Relaxed structures from a DFT study of Cl substituting for Ni at the Σ5 (310)[001] symmetric tilt grain boundary in fluorite NiSi2

They can include metastable forms and reference structures, such as a clean host or a free molecule. Learned potentials proposed many of the starting structures, and made any amorphous part.

A periodic cell (1 Cl, 55 Ni and 112 Si atoms), relaxed in r2SCAN with the first 26 atoms held:
168
Lattice="5.3861 8.5162 0 -5.3861 8.5162 0 0 0 24.5604" pbc="T T T"
Ni -2.555 5.174 0.981
Ni 2.831 5.174 0.981
Si -3.897 9 1.099
Si 1.489 9.001 1.099
Si -1.43 9.138 1.162
Si 3.956 9.138 1.162
Ni 0.074 2.162 1.95
Ni 0.074 10.678 1.95
Ni -0.148 6.167 22.592
Ni -0.148 14.683 22.592
Si -3.992 10.443 22.722
Si 1.394 10.443 22.722
Si -1.388 10.543 22.737
Si 3.998 10.544 22.737
Si -1.474 4.523 23.595
Si -1.474 13.039 23.595
Si 1.407 4.787 23.678
Ni -2.56 8.873 23.684
Ni 2.826 8.874 23.684
Si 1.407 13.303 23.678
Ni -4.142 7.049 24.383
Si -1.248 7.027 24.362
Ni 1.244 7.049 24.383
Si 4.138 7.027 24.362
Si 0.133 2.947 24.469
Si 0.133 11.463 24.469
Si -3.947 6.645 2.029
Si 1.44 6.645 2.029
Si -1.289 6.655 2.139
Si 4.098 6.654 2.137
Si -1.287 3.987 2.628
Si 1.477 3.992 2.632
Si -1.287 12.503 2.627
Si 1.478 12.506 2.631
Ni -2.6 8.309 3.016
Ni 2.789 8.308 3.015
Ni 0.098 14.219 3.645
Ni 0.099 5.709 3.651
Si -3.965 10.01 3.688
Si -1.237 10.012 3.716
Si 1.419 10.006 3.683
Si 4.153 10.005 3.718
Ni -2.598 11.718 4.492
Ni 2.786 11.71 4.489
Si -3.966 7.4 4.577
Si -1.232 7.423 4.614
Si 1.42 7.408 4.575
Si 4.165 7.424 4.611
Si -1.261 4.858 5.313
Si 1.451 4.862 5.321
Si -1.251 13.376 5.32
Si 1.449 13.375 5.315
Ni 0.117 0.598 5.433
Ni 0.11 9.122 5.426
Si -1.266 2.293 6.195
Ni -2.606 6.542 6.246
Ni 2.796 6.555 6.244
Si -3.909 10.816 6.198
Si -1.26 10.826 6.207
Si 1.476 10.816 6.198
Ni 0.093 3.984 6.985
Ni 0.105 12.509 6.989
Si -3.933 8.25 7.114
Si 1.443 8.243 7.094
Si 4.158 8.243 7.118
Si -1.254 8.252 7.091
Si -1.246 5.656 7.889
Si 1.405 5.68 7.86
Ni -2.564 9.944 7.899
Ni 2.814 9.927 7.915
Si -1.219 14.187 7.902
Si 1.43 14.186 7.901
Si -1.23 3.133 8.709
Si 1.461 3.132 8.693
Ni 0.057 7.352 8.735
Si 1.451 11.649 8.683
Si -1.222 11.659 8.759
Ni 0.103 15.879 8.785
Ni -2.59 4.812 9.534
Ni 2.762 4.846 9.458
Si 1.441 9.017 9.575
Si -3.89 9.07 9.617
Si -1.255 9.088 9.728
Si 4.103 9.059 9.755
Ni 0.156 2.27 10.301
Ni 0.178 10.78 10.339
Si 1.422 6.451 10.435
Si 4.047 6.511 10.443
Si -3.94 6.509 10.485
Si -1.315 6.55 10.451
Si 1.681 3.807 11.229
Si -1.396 3.739 11.345
Si 1.513 12.532 11.267
Ni 2.642 8.097 11.372
Ni -2.667 8.192 11.395
Si -1.321 11.777 11.771
Si 1.696 10.129 11.891
Ni 4.039 10.023 12.065
Si -0.011 5.447 12.175
Si -4.441 9.896 12.228
Si -0.162 13.924 12.2
Ni -0.451 9.727 12.609
Si 1.184 7.984 13.313
Si 3.923 8.039 13.338
Ni 2.591 11.877 13.269
Cl 2.679 5.311 13.358
Si -3.917 7.877 13.396
Si -1.508 7.946 13.451
Ni 0.047 14.861 14.236
Ni -0.177 6.261 14.264
Si 1.155 10.394 14.302
Si 3.926 10.383 14.309
Si -1.503 10.689 14.329
Si -3.948 10.739 14.368
Si 1.339 13.039 14.921
Si -1.512 4.488 14.955
Si 1.133 4.524 15.142
Si -1.308 13.08 15.123
Ni 2.526 8.706 15.188
Ni -2.779 8.883 15.254
Si 3.957 7.041 15.91
Ni -0.177 2.742 15.991
Si 1.217 7.011 15.952
Si -4.103 7.117 15.982
Si -1.455 7.105 15.954
Ni -0.001 11.337 16.025
Ni 2.607 5.301 16.795
Ni -2.776 5.377 16.79
Si 3.902 9.578 16.828
Si -4.181 9.616 16.874
Si 1.261 9.599 16.872
Si -1.381 9.657 16.851
Si 1.236 3.621 17.635
Si -1.462 3.669 17.632
Ni -0.094 7.901 17.689
Si -1.415 12.159 17.662
Si 1.3 12.199 17.658
Ni -0.141 16.408 17.68
Si -1.452 6.217 18.497
Si 1.269 6.212 18.491
Si 3.921 6.2 18.502
Ni -2.77 10.468 18.539
Si 1.252 14.734 18.485
Ni 2.62 10.479 18.551
Ni -0.086 4.508 19.296
Ni -0.083 13.028 19.32
Si -4.144 8.77 19.359
Si -1.424 8.77 19.383
Si 1.257 8.775 19.374
Si 3.957 8.777 19.389
Si -1.403 2.824 20.203
Si 1.262 2.833 20.202
Ni -2.816 7.094 20.196
Ni 2.575 7.096 20.206
Si -1.407 11.338 20.203
Si 1.261 11.352 20.206
Si -1.452 5.372 20.972
Si 1.249 5.362 21
Si -1.453 13.891 20.981
Si 1.253 13.879 21.006
Ni -0.039 1.123 21.053
Ni -0.047 9.639 21.051
Ni -2.776 12.221 21.84
Ni 2.613 12.22 21.842
Si -1.423 7.945 21.874
Si 3.968 7.946 21.876
Si -4.08 7.911 22.085
Si 1.304 7.912 22.085

A periodic cell (1 Cl, 55 Ni and 112 Si atoms), relaxed in r2SCAN with the first 26 atoms held:
168
Lattice="5.3861 8.5162 0 -5.3861 8.5162 0 0 0 24.5604" pbc="T T T"
Ni -2.555 5.174 0.981
Ni 2.831 5.174 0.981
Si -3.897 9 1.099
Si 1.489 9.001 1.099
Si -1.43 9.138 1.162
Si 3.956 9.138 1.162
Ni 0.074 2.162 1.95
Ni 0.074 10.678 1.95
Ni -0.148 6.167 22.592
Ni -0.148 14.683 22.592
Si -3.992 10.443 22.722
Si 1.394 10.443 22.722
Si -1.388 10.543 22.737
Si 3.998 10.544 22.737
Si -1.474 4.523 23.595
Si -1.474 13.039 23.595
Si 1.407 4.787 23.678
Ni -2.56 8.873 23.684
Ni 2.826 8.874 23.684
Si 1.407 13.303 23.678
Ni -4.142 7.049 24.383
Si -1.248 7.027 24.362
Ni 1.244 7.049 24.383
Si 4.138 7.027 24.362
Si 0.133 2.947 24.469
Si 0.133 11.463 24.469
Si -3.961 6.643 2.023
Si 1.421 6.64 2.023
Si -1.311 6.669 2.133
Si 4.079 6.666 2.134
Si -1.305 3.985 2.626
Si 1.454 4.003 2.611
Si -1.303 12.507 2.61
Si 1.457 12.512 2.632
Ni -2.623 8.311 3.017
Ni 2.762 8.307 3.012
Ni 0.065 5.712 3.637
Ni 0.071 14.227 3.638
Si -3.993 10.006 3.679
Si -1.266 10.021 3.698
Si 1.398 10.004 3.686
Si 4.115 10.019 3.699
Ni -2.641 11.734 4.45
Ni 2.752 11.714 4.501
Si -4.007 7.411 4.568
Si -1.266 7.418 4.609
Si 1.382 7.41 4.567
Si 4.115 7.414 4.611
Si -1.301 4.874 5.304
Si 1.398 4.858 5.304
Si -1.3 13.382 5.298
Si 1.406 13.38 5.307
Ni 0.055 0.606 5.409
Ni 0.071 9.125 5.419
Si 1.409 2.33 6.144
Si -1.305 10.846 6.142
Si -1.317 2.289 6.202
Ni -2.656 6.55 6.25
Ni 2.728 6.533 6.239
Si 1.424 10.819 6.202
Ni 0.036 3.997 6.981
Ni 0.043 12.522 6.975
Si 1.386 8.228 7.092
Si 4.077 8.247 7.079
Si -4.003 8.254 7.075
Si -1.299 8.256 7.069
Ni -2.638 9.983 7.805
Si -1.32 5.644 7.895
Si 1.375 5.662 7.898
Ni 2.746 9.905 7.924
Si -1.304 14.181 7.89
Si 1.357 14.192 7.886
Si -1.318 3.14 8.691
Si 1.401 3.148 8.675
Ni 0.002 7.34 8.745
Si -1.27 11.64 8.72
Si 1.38 11.629 8.67
Ni 0.004 15.901 8.739
Ni -2.698 4.772 9.539
Ni 2.754 4.786 9.544
Si -4.034 9.145 9.498
Si -1.35 9.123 9.53
Si 1.371 9.018 9.617
Si 4.048 9.102 9.776
Ni 0.081 2.365 10.294
Ni 0.123 10.794 10.346
Si -4.048 6.488 10.415
Si -1.461 6.521 10.391
Si 1.367 6.46 10.449
Si 4.002 6.526 10.423
Ni -2.913 8.25 11.201
Si 1.494 3.928 11.338
Si 1.409 12.494 11.323
Si -1.468 3.74 11.38
Ni 2.605 8.074 11.396
Si -1.386 12.243 11.383
Si 1.649 10.094 11.991
Si -4.357 9.92 12.103
Ni 4.055 9.984 12.082
Si -0.143 5.534 12.178
Si -0.097 14.103 12.203
Cl -1.012 8.816 12.274
Ni 2.573 11.848 13.319
Ni -2.705 11.895 13.28
Si -3.947 7.797 13.415
Si 3.892 8.001 13.392
Si 1.474 7.805 13.475
Si -1.723 7.326 13.639
Ni 0.012 6.154 14.309
Si 1.136 10.288 14.339
Si 3.981 10.365 14.32
Ni -0.069 14.861 14.258
Si -3.993 10.367 14.373
Si -1.342 10.479 14.413
Si -1.421 4.404 14.988
Si 1.382 4.43 14.967
Si -1.413 13.043 14.971
Si 1.328 13.036 14.95
Ni -2.68 8.732 15.285
Ni 2.606 8.734 15.303
Ni -0.019 2.7 15.952
Si -4.096 7.02 16.004
Si 1.292 6.997 16.026
Si 3.988 7.025 15.991
Si -1.314 7.023 16.053
Ni -0.024 11.401 16.065
Ni -2.706 5.327 16.804
Ni 2.647 5.308 16.828
Si -4.08 9.555 16.903
Si 1.282 9.639 16.912
Si 4.006 9.583 16.871
Si -1.354 9.653 16.89
Si -1.377 3.623 17.595
Si 1.304 3.622 17.608
Ni -0.047 7.921 17.735
Si -1.409 12.177 17.684
Si 1.347 12.186 17.673
Ni -0.065 16.386 17.72
Si -1.413 6.213 18.526
Si 1.305 6.204 18.508
Si -1.421 14.706 18.524
Si 1.311 14.705 18.502
Ni -2.739 10.47 18.562
Ni 2.678 10.476 18.56
Ni -0.054 4.496 19.276
Ni -0.043 13.02 19.331
Si -4.103 8.766 19.394
Si -1.397 8.769 19.407
Si 1.302 8.781 19.4
Si 3.996 8.76 19.398
Si -1.371 2.828 20.211
Si 1.281 2.829 20.199
Ni -2.784 7.085 20.214
Ni 2.603 7.088 20.216
Si -1.38 11.345 20.214
Si 1.296 11.344 20.204
Si -1.428 5.356 20.971
Si 1.264 5.359 21.001
Si -1.434 13.88 20.986
Si 1.273 13.881 21.021
Ni -0.026 1.122 21.061
Ni -0.024 9.642 21.06
Ni -2.77 12.219 21.841
Ni 2.626 12.217 21.844
Si -1.405 7.95 21.884
Si 3.98 7.948 21.886
Si -4.07 7.904 22.088
Si 1.318 7.905 22.09

A periodic cell (1 Cl, 55 Ni and 112 Si atoms), relaxed in r2SCAN with the first 26 atoms held:
168
Lattice="5.3861 8.5162 0 -5.3861 8.5162 0 0 0 24.5604" pbc="T T T"
Ni -2.555 5.174 0.981
Ni 2.831 5.174 0.981
Si -3.897 9 1.099
Si 1.489 9.001 1.099
Si -1.43 9.138 1.162
Si 3.956 9.138 1.162
Ni 0.074 2.162 1.95
Ni 0.074 10.678 1.95
Ni -0.148 6.167 22.592
Ni -0.148 14.683 22.592
Si -3.992 10.443 22.722
Si 1.394 10.443 22.722
Si -1.388 10.543 22.737
Si 3.998 10.544 22.737
Si -1.474 4.523 23.595
Si -1.474 13.039 23.595
Si 1.407 4.787 23.678
Ni -2.56 8.873 23.684
Ni 2.826 8.874 23.684
Si 1.407 13.303 23.678
Ni -4.142 7.049 24.383
Si -1.248 7.027 24.362
Ni 1.244 7.049 24.383
Si 4.138 7.027 24.362
Si 0.133 2.947 24.469
Si 0.133 11.463 24.469
Si -3.951 6.641 2.026
Si 1.44 6.642 2.027
Si -1.286 6.65 2.133
Si 4.096 6.654 2.135
Si -1.289 3.98 2.63
Si 1.477 3.985 2.63
Si -1.293 12.497 2.626
Si 1.476 12.5 2.637
Ni -2.597 8.299 3.011
Ni 2.786 8.3 3.019
Ni 0.099 5.693 3.638
Ni 0.088 14.212 3.643
Si -3.965 9.999 3.675
Si -1.239 10.003 3.709
Si 1.421 10.004 3.679
Si 4.149 10.004 3.71
Ni -2.607 11.698 4.491
Ni 2.787 11.699 4.507
Si -3.971 7.391 4.562
Si -1.224 7.411 4.602
Si 1.417 7.388 4.575
Si 4.151 7.41 4.618
Si -1.25 4.846 5.31
Si 1.438 4.841 5.313
Si -1.261 13.357 5.311
Si 1.44 13.362 5.308
Ni 0.118 0.598 5.402
Ni 0.111 9.114 5.407
Si -1.259 2.273 6.212
Ni -2.602 6.531 6.219
Ni 2.77 6.513 6.248
Si -3.916 10.807 6.206
Si -1.266 10.805 6.196
Si 1.478 10.787 6.212
Ni 0.094 3.978 6.996
Ni 0.095 12.486 6.985
Si 1.432 8.229 7.088
Si 4.151 8.222 7.076
Si -3.922 8.253 7.071
Si -1.265 8.251 7.07
Si -1.269 5.629 7.878
Si 1.414 5.647 7.906
Ni -2.565 9.941 7.924
Ni 2.83 9.878 7.933
Si 1.451 14.138 7.857
Si -1.236 14.155 7.888
Si -1.217 3.088 8.724
Si 1.448 3.12 8.711
Ni 0.011 7.355 8.708
Si -1.194 11.621 8.748
Si 1.45 11.597 8.682
Ni 0.132 15.851 8.679
Ni -2.603 4.748 9.52
Ni 2.812 4.79 9.573
Si -3.949 9.031 9.58
Si 1.47 8.966 9.617
Si -1.306 9.086 9.795
Si 4.043 9.012 9.908
Si 4.105 6.574 10.332
Ni 0.171 2.263 10.354
Si -3.967 6.428 10.401
Si -1.387 6.53 10.394
Si 1.433 6.536 10.355
Ni 0.222 10.753 10.367
Si 1.489 3.961 11.325
Si 1.487 12.456 11.297
Si -1.402 3.709 11.359
Ni -2.803 8.065 11.405
Si -1.368 12.216 11.4
Si 1.658 9.905 11.978
Si -3.891 10.039 12.029
Ni -1.45 10.022 12.029
Si -0.106 5.56 12.144
Ni 3.987 9.947 12.07
Si -0.064 14.066 12.166
Cl 2.661 6.598 12.837
Ni -2.809 11.818 13.339
Ni 2.578 11.87 13.262
Si -3.991 7.908 13.433
Si -1.526 8.018 13.383
Si 4.077 8.147 13.507
Si 1.005 8.228 13.567
Ni -0.17 6.316 14.25
Si -1.345 10.339 14.309
Si 3.951 10.465 14.336
Ni 0.022 14.831 14.266
Si -4.18 10.326 14.39
Si 1.235 10.494 14.435
Si 1.275 4.516 14.945
Si -1.49 4.521 14.959
Si -1.456 13.031 14.969
Si 1.321 13.044 14.962
Ni -2.776 8.735 15.295
Ni 2.59 8.789 15.287
Si 3.963 7.042 15.936
Ni -0.093 2.821 15.977
Si -4.106 7.016 16.024
Si -1.446 7.014 15.998
Si 1.233 7.036 15.96
Ni -0.092 11.374 16.011
Ni -2.775 5.301 16.835
Ni 2.599 5.357 16.79
Si -4.141 9.62 16.899
Si -1.414 9.648 16.862
Si 1.242 9.643 16.92
Si 3.962 9.636 16.889
Si -1.435 3.649 17.644
Si 1.279 3.668 17.608
Si -1.455 12.199 17.627
Ni -0.102 7.92 17.694
Si 1.27 12.172 17.669
Ni -0.108 16.426 17.692
Si -1.443 6.213 18.504
Si 1.268 6.23 18.488
Si 3.923 6.22 18.495
Ni -2.768 10.494 18.548
Si 1.257 14.726 18.5
Ni 2.623 10.486 18.578
Ni -0.069 4.512 19.291
Ni -0.102 13.035 19.308
Si -4.127 8.78 19.378
Si -1.427 8.784 19.388
Si 1.257 8.774 19.385
Si 3.964 8.775 19.399
Si -1.392 2.835 20.209
Si 1.266 2.843 20.203
Ni -2.807 7.096 20.198
Ni 2.577 7.096 20.211
Si -1.409 11.348 20.205
Si 1.254 11.365 20.21
Si -1.446 5.374 20.972
Si 1.255 5.362 21.001
Si -1.456 13.891 20.982
Si 1.25 13.882 21.003
Ni -0.038 1.128 21.056
Ni -0.047 9.646 21.053
Ni -2.776 12.22 21.848
Ni 2.613 12.226 21.841
Si -1.419 7.948 21.876
Si 3.969 7.947 21.879
Si -4.078 7.911 22.088
Si 1.305 7.914 22.087

A periodic cell (56 Ni and 112 Si atoms), relaxed in r2SCAN with the first 26 atoms held:
168
Lattice="5.3861 8.5162 0 -5.3861 8.5162 0 0 0 24.5604" pbc="T T T"
Ni -2.555 5.174 0.981
Ni 2.831 5.174 0.981
Si -3.897 9 1.099
Si 1.489 9.001 1.099
Si -1.43 9.138 1.162
Si 3.956 9.138 1.162
Ni 0.074 2.162 1.95
Ni 0.074 10.678 1.95
Ni -0.148 6.167 22.592
Ni -0.148 14.683 22.592
Si -3.992 10.443 22.722
Si 1.394 10.443 22.722
Si -1.388 10.543 22.737
Si 3.998 10.544 22.737
Si -1.474 4.523 23.595
Si -1.474 13.039 23.595
Si 1.407 4.787 23.678
Ni -2.56 8.873 23.684
Ni 2.826 8.874 23.684
Si 1.407 13.303 23.678
Ni -4.142 7.049 24.383
Si -1.248 7.027 24.362
Ni 1.244 7.049 24.383
Si 4.138 7.027 24.362
Si 0.133 2.947 24.469
Si 0.133 11.463 24.469
Si -3.945 6.643 2.03
Si 1.441 6.641 2.03
Si -1.282 6.647 2.137
Si 4.104 6.649 2.138
Si -1.284 3.981 2.627
Si 1.481 3.983 2.637
Si -1.288 12.499 2.632
Si 1.483 12.501 2.637
Ni -2.589 8.296 3.019
Ni 2.789 8.298 3.017
Ni 0.099 5.695 3.648
Si -3.961 9.998 3.676
Si -1.227 9.994 3.724
Si 1.421 9.995 3.689
Si 4.161 9.993 3.712
Ni 0.104 14.22 3.657
Ni -2.599 11.698 4.496
Ni 2.799 11.695 4.49
Si -3.944 7.386 4.588
Si -1.223 7.408 4.625
Si 1.424 7.387 4.581
Si 4.157 7.414 4.618
Si -1.242 4.839 5.321
Si 1.448 4.845 5.323
Si -1.253 13.359 5.316
Si 1.467 13.36 5.312
Ni 0.129 0.589 5.416
Ni 0.121 9.097 5.447
Si -1.249 2.28 6.197
Ni 2.778 6.524 6.25
Si -3.897 10.793 6.21
Si -1.26 10.795 6.199
Si 1.495 10.79 6.202
Ni -2.576 6.519 6.272
Ni 0.106 3.971 6.998
Ni 0.119 12.483 6.969
Si -3.928 8.229 7.094
Si -1.211 8.212 7.142
Si 1.446 8.219 7.131
Si 4.155 8.226 7.08
Si -1.224 5.633 7.934
Si 1.442 5.637 7.927
Ni -2.551 9.895 7.928
Ni 2.843 9.901 7.918
Si -1.216 14.151 7.869
Si 1.432 14.154 7.892
Si -1.217 3.116 8.721
Si 1.462 3.098 8.687
Si -1.165 11.588 8.7
Si 1.46 11.606 8.68
Ni 0.085 15.868 8.738
Ni 0.11 7.323 8.843
Ni 2.857 4.724 9.487
Ni -2.616 4.762 9.547
Si 1.521 9.002 9.636
Si -3.967 9.06 9.589
Si -1.295 9.092 9.812
Si 4.091 9.068 9.825
Ni 0.17 2.313 10.374
Si -3.98 6.444 10.44
Si -1.427 6.59 10.405
Si 4.026 6.591 10.387
Ni 0.224 10.757 10.352
Si 1.627 6.549 10.542
Si 1.544 3.981 11.246
Si -1.337 12.228 11.332
Si 1.437 12.475 11.318
Si -1.472 3.606 11.367
Ni -2.845 8.13 11.398
Si 1.503 9.89 12.047
Ni 3.905 9.886 12.025
Ni -1.416 10.036 12.049
Si -3.9 10.072 12.041
Si -0.161 14.12 12.177
Si -0.55 5.526 12.265
Ni 1.579 5.682 12.692
Ni 2.533 11.839 13.288
Ni -2.755 11.933 13.28
Si -3.968 7.92 13.44
Si 1.43 7.859 13.383
Si 3.838 7.959 13.38
Si -1.509 8.075 13.382
Ni -0.049 14.864 14.245
Ni -0.19 6.378 14.286
Si 3.952 10.347 14.279
Si -1.398 10.404 14.298
Si -4.12 10.4 14.37
Si 1.204 10.398 14.408
Si -1.5 4.515 14.944
Si 1.305 4.591 14.88
Si 1.287 13.037 14.931
Si -1.449 13.058 14.953
Ni -2.794 8.771 15.293
Ni 2.552 8.753 15.3
Ni -0.093 2.835 15.899
Si 3.954 7.056 15.943
Si -4.141 7.045 15.995
Si -1.457 7.065 16.009
Si 1.192 7.06 16.01
Ni -0.098 11.358 15.985
Ni -2.793 5.33 16.796
Ni 2.581 5.346 16.763
Si 3.957 9.645 16.845
Si -4.161 9.641 16.888
Si 1.223 9.632 16.914
Si -1.426 9.652 16.87
Si -1.436 3.665 17.591
Si 1.258 3.66 17.594
Si -1.464 12.197 17.612
Si 1.265 12.181 17.63
Ni -0.126 7.933 17.734
Ni -0.115 16.444 17.692
Si -1.469 6.217 18.497
Si 1.258 6.231 18.483
Si 3.912 6.225 18.475
Ni -2.782 10.497 18.548
Ni 2.627 10.5 18.546
Si 1.252 14.741 18.486
Ni -0.087 4.515 19.271
Ni -0.104 13.041 19.283
Si -4.135 8.782 19.377
Si -1.445 8.794 19.404
Si 1.258 8.79 19.387
Si 3.955 8.787 19.39
Si -1.401 2.837 20.198
Si 1.253 2.851 20.197
Ni -2.818 7.095 20.203
Ni 2.575 7.098 20.2
Si -1.413 11.356 20.195
Si 1.257 11.371 20.191
Si -1.451 5.375 20.967
Si 1.246 5.364 20.989
Si -1.456 13.895 20.974
Si 1.242 13.881 20.995
Ni -0.044 1.133 21.054
Ni -0.046 9.659 21.054
Ni -2.78 12.225 21.841
Ni 2.609 12.225 21.837
Si -1.421 7.949 21.874
Si 3.967 7.947 21.873
Si -4.084 7.913 22.086
Si 1.304 7.916 22.083

A periodic cell (1 Cl, 55 Ni and 112 Si atoms), relaxed in r2SCAN with the first 26 atoms held:
168
Lattice="5.3861 8.5162 0 -5.3861 8.5162 0 0 0 24.5604" pbc="T T T"
Ni -2.555 5.174 0.981
Ni 2.831 5.174 0.981
Si -3.897 9 1.099
Si 1.489 9.001 1.099
Si -1.43 9.138 1.162
Si 3.956 9.138 1.162
Ni 0.074 2.162 1.95
Ni 0.074 10.678 1.95
Ni -0.148 6.167 22.592
Ni -0.148 14.683 22.592
Si -3.992 10.443 22.722
Si 1.394 10.443 22.722
Si -1.388 10.543 22.737
Si 3.998 10.544 22.737
Si -1.474 4.523 23.595
Si -1.474 13.039 23.595
Si 1.407 4.787 23.678
Ni -2.56 8.873 23.684
Ni 2.826 8.874 23.684
Si 1.407 13.303 23.678
Ni -4.142 7.049 24.383
Si -1.248 7.027 24.362
Ni 1.244 7.049 24.383
Si 4.138 7.027 24.362
Si 0.133 2.947 24.469
Si 0.133 11.463 24.469
Si -3.94 6.656 2.029
Si 1.448 6.659 2.03
Si -1.293 6.666 2.137
Si 4.091 6.669 2.139
Si -1.275 4.006 2.623
Si 1.477 4.008 2.635
Si -1.273 12.521 2.623
Si 1.478 12.526 2.634
Ni -2.594 8.327 3.013
Ni 2.79 8.327 3.024
Ni 0.102 5.737 3.645
Ni 0.098 14.254 3.647
Si -3.95 10.039 3.679
Si -1.233 10.032 3.714
Si 1.437 10.044 3.684
Si 4.15 10.04 3.716
Ni -2.581 11.745 4.487
Ni 2.802 11.76 4.5
Si -3.966 7.441 4.572
Si 1.422 7.434 4.588
Si -1.213 7.467 4.612
Si 4.169 7.462 4.623
Si -1.238 4.911 5.326
Si 1.475 4.904 5.303
Si -1.252 13.42 5.32
Si 1.46 13.428 5.315
Ni 0.128 0.655 5.421
Ni 0.125 9.17 5.428
Si -1.227 2.366 6.196
Ni -2.594 6.609 6.243
Si -3.891 10.868 6.202
Si -1.243 10.873 6.202
Si 1.484 10.872 6.2
Ni 2.791 6.587 6.266
Ni 0.155 4.064 6.989
Ni 0.108 12.577 6.996
Si -3.922 8.32 7.101
Si -1.24 8.313 7.102
Si 1.466 8.31 7.102
Si 4.15 8.305 7.09
Si -1.198 5.735 7.866
Si 1.463 5.738 7.945
Ni -2.548 10.009 7.924
Ni 2.848 9.999 7.896
Si -1.229 14.249 7.929
Si 1.445 14.251 7.882
Si -1.168 3.187 8.697
Si 1.502 3.224 8.714
Si -1.212 11.734 8.732
Si 1.491 11.706 8.667
Ni 0.081 15.966 8.746
Ni 0.083 7.449 8.756
Ni -2.521 4.849 9.483
Ni 2.853 4.889 9.627
Si -3.942 9.135 9.584
Si 1.447 9.153 9.572
Si -1.271 9.182 9.795
Si 4.116 9.205 9.785
Ni 0.212 2.398 10.345
Ni 0.19 10.927 10.323
Si -3.92 6.51 10.352
Si -1.328 6.624 10.416
Si 1.453 6.586 10.459
Si 4.122 6.66 10.488
Si 1.555 12.581 11.227
Si -1.363 3.88 11.359
Si 1.549 4.034 11.354
Ni -2.793 8.156 11.367
Ni 2.61 8.279 11.363
Si -1.28 12.332 11.445
Si -3.874 10.096 12.016
Ni 3.911 10.252 12.008
Ni -1.315 10.048 12.079
Si 1.396 10.149 12.052
Si -0.033 5.644 12.186
Si 0.161 14.194 12.259
Si -4.307 7.83 13.286
Si -1.585 7.996 13.343
Si 4.01 8.334 13.289
Ni -2.807 11.818 13.333
Ni 2.475 11.991 13.311
Cl 3.412 6.075 13.441
Si 1.372 8.045 13.426
Ni -0.092 6.412 14.23
Si -1.523 10.246 14.344
Si 3.922 10.54 14.299
Si -4.224 10.342 14.365
Si 1.306 10.372 14.448
Si 1.234 4.502 14.946
Si -1.502 4.564 14.931
Si 1.039 12.965 14.924
Si -1.458 12.763 15.085
Ni -3.019 8.566 15.199
Ni 2.708 8.73 15.265
Si -1.51 6.973 15.939
Si 1.009 15.401 15.923
Ni -0.114 2.837 15.965
Si 1.283 7 15.961
Ni -0.144 11.03 16.033
Si 4.002 7.035 16.081
Ni -2.915 5.262 16.746
Ni 2.661 5.274 16.775
Si -1.549 9.425 16.843
Si 1.275 9.472 16.926
Si -4.191 9.578 16.892
Si 3.98 9.625 16.901
Si -1.51 3.633 17.604
Si 1.279 3.617 17.609
Si -1.437 12.069 17.647
Si 1.21 12.058 17.613
Ni -0.133 7.784 17.688
Ni -0.113 16.44 17.814
Si -1.521 6.13 18.471
Si 1.274 6.142 18.481
Si 3.918 6.195 18.523
Ni -2.787 10.418 18.544
Si 1.246 14.711 18.501
Ni 2.603 10.436 18.574
Ni -0.109 4.454 19.265
Ni -0.099 12.997 19.289
Si -4.128 8.743 19.432
Si -1.424 8.724 19.387
Si 1.221 8.721 19.376
Si 3.942 8.764 19.454
Si -1.416 2.793 20.209
Si 1.25 2.803 20.191
Ni -2.799 7.055 20.216
Ni 2.551 7.063 20.212
Si -1.419 11.314 20.191
Si 1.253 11.34 20.206
Si -1.439 5.346 20.973
Si 1.221 5.335 20.987
Si -1.451 13.87 20.976
Si 1.239 13.855 20.994
Ni -0.043 1.113 21.091
Ni -0.053 9.63 21.051
Ni -2.785 12.211 21.827
Ni 2.609 12.213 21.842
Si -1.422 7.934 21.879
Si 3.951 7.93 21.885
Si -4.075 7.901 22.088
Si 1.299 7.906 22.091
